Relaxed structures: Zn0.1875Cd0.8125Se/Zn0.375Cd0.25Mg0.375S0.0625Se0.9375 on InP(001)

Each layer is strained to the substrate's lattice, and an alloy is one quasirandom cell.

Bulk Zn0.375Cd0.25Mg0.375S0.0625Se0.9375, strained in its (001) plane (4 Cd, 6 Mg, 1 S, 15 Se and 6 Zn atoms), relaxed in r2SCAN+rVV10:
32
Lattice="8.3226 0 0 0 8.3226 0 0 0 11.6182" pbc="T T T"
Mg 0.046 0.057 0.598
Zn 0.046 4.122 0.583
Mg 4.123 4.163 0.641
Mg 4.112 8.281 0.668
Se 6.317 4.139 1.948
Se 6.257 0.004 2.055
Se 2.014 4.167 2.078
Se 2.06 0.003 2.194
Mg 2.08 2.134 3.63
Cd 6.24 2.118 3.644
Mg 2.079 6.2 3.615
Cd 6.25 6.188 3.613
Se 0.06 6.124 5.147
Se 0.051 2.2 5.182
Se 4.108 2.153 5.211
Se 4.107 6.184 5.178
Zn 0.028 4.182 6.629
Zn 4.133 4.181 6.618
Cd 0.025 8.308 6.601
Mg 4.12 8.32 6.625
Se 6.247 4.255 7.926
Se 2.073 4.156 8.033
Se 6.201 8.227 8.091
Se 2.102 0.019 8.199
Zn 2.068 6.202 9.435
Zn 6.263 6.192 9.441
Zn 2.011 2.134 9.487
Cd 6.308 2.133 9.492
Se 0.01 6.174 10.814
Se 4.16 6.216 10.762
Se 4.044 2.069 10.857
S 0.126 2.158 10.896

A superlattice of the two layers (26 Cd, 11 Mg, 1 S, 47 Se and 11 Zn atoms), relaxed in r2SCAN:
96
Lattice="8.3226 0 0 0 8.3226 0 0 0 36.0941" pbc="T T T"
Zn 0.021 0.001 0.809
Cd 0.008 4.155 0.776
Cd 4.156 4.167 0.818
Cd 4.164 8.317 0.814
Se 1.968 8.318 2.291
Se 6.374 8.321 2.264
Se 2.063 4.159 2.398
Se 6.263 4.158 2.376
Cd 2.002 2.045 3.943
Cd 6.329 2.043 3.926
Cd 2 6.27 3.946
Cd 6.331 6.273 3.926
Se 4.17 2.067 5.413
Se 4.171 6.247 5.412
Se 8.322 2.072 5.66
Se 8.321 6.236 5.663
Zn 0.002 4.152 7.007
Cd 4.165 4.157 6.999
Zn 0.002 8.316 6.998
Cd 4.165 8.318 7.005
Se 1.969 8.318 8.442
Se 6.359 8.318 8.442
Se 1.966 4.155 8.466
Se 6.362 4.155 8.467
Cd 2.01 2.061 10.062
Cd 6.314 2.061 10.059
Cd 2.009 6.251 10.058
Cd 6.314 6.251 10.056
Se 4.163 2.072 11.565
Se 4.163 6.242 11.56
Se 8.321 1.961 11.757
Se 8.321 6.344 11.754
Cd 4.167 4.159 13.156
Cd 8.316 4.154 13.204
Cd 4.167 8.316 13.181
Zn 8.317 8.312 13.21
Se 1.972 8.314 14.653
Se 6.351 8.313 14.672
Se 2.096 4.159 14.761
Se 6.226 4.16 14.779
Cd 2.048 2.045 16.302
Cd 6.277 2.046 16.325
Cd 2.042 6.267 16.311
Cd 6.282 6.267 16.339
Se 4.152 2.033 17.871
Se 4.151 6.282 17.879
Se 0.012 2.111 17.971
Se 0.014 6.2 17.988
Zn 0.023 4.146 19.345
Mg 4.136 4.154 19.264
Mg 0.02 0.002 19.422
Mg 4.133 0 19.389
Se 6.274 4.157 20.664
Se 6.227 0.005 20.824
Se 2.05 4.151 20.752
Se 2.088 0.016 20.915
Mg 2.083 2.142 22.332
Mg 2.087 6.19 22.286
Cd 6.214 6.182 22.348
Cd 6.22 2.143 22.36
Se 0.067 6.13 23.813
Se 0.051 2.207 23.86
Se 4.092 2.153 23.916
Se 4.072 6.193 23.885
Mg 4.119 0.002 25.317
Zn 0.029 4.191 25.293
Zn 4.123 4.186 25.298
Cd 0.03 8.311 25.274
Se 6.245 4.264 26.577
Se 2.066 4.167 26.693
Se 6.202 8.235 26.763
Se 2.103 0.032 26.877
Zn 2.01 2.161 28.146
Cd 6.296 2.153 28.148
Zn 2.068 6.205 28.093
Zn 6.257 6.189 28.095
Se 0.007 6.162 29.449
Se 4.158 6.197 29.415
Se 4.038 2.123 29.517
S 0.121 2.179 29.533
Mg 0.058 0.058 30.786
Zn 0.048 4.128 30.854
Mg 4.117 8.297 30.859
Mg 4.114 4.186 30.968
Se 6.27 0.009 32.192
Se 6.337 4.148 32.235
Se 1.981 4.173 32.388
Se 2.062 8.312 32.351
Mg 2.043 2.06 33.832
Cd 6.287 2.057 33.838
Cd 6.308 6.259 33.813
Mg 2.031 6.263 33.853
Se 4.112 2.086 35.307
Se 4.128 6.235 35.292
Se 0.058 1.955 35.427
Se 0.049 6.362 35.439
